Relaxed surfaces of P4O9 (P21/m)

Miller indices refer to the conventional cell with roughly a = 9.3 Å, b = 4.9 Å, c = 7.1 Å, beta = 97.5°. A slab's termination, or an adsorbate's site, needn't be the most stable one. Unless it was free, the lattice is the bulk crystal's, which may come from another functional.

A (100) slab (36 O and 16 P atoms), relaxed in r2SCAN+rVV10:
52
Lattice="4.8951 0 0 0 7.1704 0 0 0 30.3311" pbc="T T F"
P 3.671 1.459 6.815
O 0.002 0.443 7.167
O 2.446 0.443 7.167
O 3.671 4.745 7.249
P 1.224 0.371 8.164
O 3.671 2.348 8.205
P 3.671 3.906 8.431
O 1.224 5.992 8.503
O 1.224 1.323 9.252
O 0.013 4.044 9.404
O 2.435 4.044 9.404
P 1.224 4.996 9.72
O 3.671 6.695 10.056
O 1.224 5.522 11.076
P 3.671 0.043 11.415
O 2.46 0.997 11.733
O 4.882 0.997 11.733
O 3.671 3.71 11.88
O 3.671 6.217 12.628
P 1.224 1.151 12.698
O 1.224 2.702 12.923
P 3.671 4.662 12.969
O 1.224 0.317 13.889
O 0.007 4.61 13.948
O 2.44 4.61 13.948
P 1.224 3.592 14.322
P 3.671 0.394 16.009
O 3.671 3.668 16.443
O 2.455 6.547 16.383
O 4.888 6.547 16.383
O 3.671 1.284 17.408
P 1.224 6.494 17.362
P 3.671 2.835 17.633
O 1.224 4.939 17.703
O 1.224 0.276 18.451
O 0.013 2.989 18.598
O 2.435 2.989 18.598
P 1.224 3.943 18.916
O 3.671 5.634 19.255
O 1.224 4.461 20.275
P 3.671 6.16 20.612
O 2.46 7.112 20.928
O 4.883 7.112 20.928
O 3.671 2.663 21.079
O 3.671 5.165 21.829
P 1.224 0.08 21.901
O 1.224 1.638 22.126
P 3.671 3.615 22.167
O 1.224 6.412 23.082
O 2.45 3.542 23.164
O 4.893 3.542 23.164
P 1.224 2.527 23.516
